Relaxed structures: P6/mmm HfB2(0001) on P6/mmm ZrB2(0001)

1 cell of HfB2(0001) on 1 of ZrB2(0001), with [2-1-10] along [11-20]; the film is strained by +1.0% and +1.0% in the plane and −0.2% along its normal. The learned potential PET-MAD placed the film on the substrate, for up to three pairs of terminations. DFT then relaxed up to 6 Å on each side of the interface, with the rest of the substrate held and the rest of the film rigid, and the same atoms of each slab alone.

The interface (16 B, 4 Hf and 4 Zr atoms), relaxed in r2SCAN+rVV10:
24
Lattice="3.1646 0 0 -1.5823 2.7406 0 0 0 40.32" pbc="T T F"
Zr 3.162 0.001 7.17
B 1.581 0.912 8.875
B -0.002 1.824 8.875
Zr 1.581 2.74 10.684
B 1.582 0.913 12.44
B 0 1.827 12.44
Zr 0 0 14.213
B 1.582 0.914 15.981
B 0.002 1.827 15.981
Zr 0.001 0.001 17.748
B 1.583 0.915 19.521
B 0.001 1.828 19.521
Hf 0.001 0.001 21.241
B 1.583 0.915 22.969
B 0.002 1.828 22.969
Hf 0.001 0.001 24.697
B 1.583 0.915 26.417
B 0.001 1.829 26.417
Hf 0.001 0.002 28.152
B 1.584 0.913 29.865
B 0.001 1.827 29.864
Hf -1.581 2.74 31.609
B 1.585 0.912 33.194
B 0.005 1.826 33.194

The strained slab of P6/mmm HfB2(0001) alone (8 B and 4 Hf atoms), relaxed in r2SCAN+rVV10:
12
Lattice="3.1646 0 0 -1.5823 2.7406 0 0 0 25.6" pbc="T T F"
Hf 0.004 0.003 6.853
B 1.584 0.918 8.52
B 0.006 1.829 8.52
Hf 0.004 0.003 10.256
B 1.586 0.917 11.979
B 0.004 1.83 11.979
Hf 0.004 0.003 13.714
B 1.587 0.915 15.426
B 0.004 1.828 15.426
Hf 0.004 0.002 17.171
B 1.588 0.914 18.756
B 0.008 1.828 18.756

The interface (16 B, 4 Hf and 4 Zr atoms), relaxed in r2SCAN+rVV10:
24
Lattice="3.1646 0 0 -1.5823 2.7406 0 0 0 40.32" pbc="T T F"
B 1.582 0.911 7.144
B 0.002 1.825 7.144
Zr 1.582 2.739 8.778
B 1.582 0.913 10.566
B 0 1.826 10.566
Zr 0 0 12.33
B 1.582 0.913 14.104
B 0 1.827 14.104
Zr 0.001 0.001 15.867
B 1.583 0.915 17.631
B 0.001 1.828 17.631
Zr 0.002 0.002 19.397
B 1.585 0.916 21.164
B 0.002 1.829 21.165
Hf 0.002 0.002 22.877
B 1.586 0.916 24.593
B 0.003 1.828 24.593
Hf 0.004 0.004 26.308
B 1.586 0.917 28.043
B 0.004 1.831 28.043
Hf 0.002 0.004 29.768
B 1.584 0.916 31.471
B 0.001 1.829 31.471
Hf 0.002 0.005 33.176

The strained slab of P6/mmm HfB2(0001) alone (8 B and 4 Hf atoms), relaxed in r2SCAN+rVV10:
12
Lattice="3.1646 0 0 -1.5823 2.7406 0 0 0 25.6" pbc="T T F"
B 1.583 0.919 6.784
B 0.007 1.829 6.784
Hf 0.004 0.004 8.388
B 1.585 0.918 10.155
B 0.005 1.83 10.155
Hf 0.004 0.004 11.887
B 1.586 0.917 13.622
B 0.004 1.831 13.622
Hf 0.002 0.004 15.347
B 1.584 0.916 17.05
B 0.001 1.829 17.05
Hf 0.002 0.005 18.756
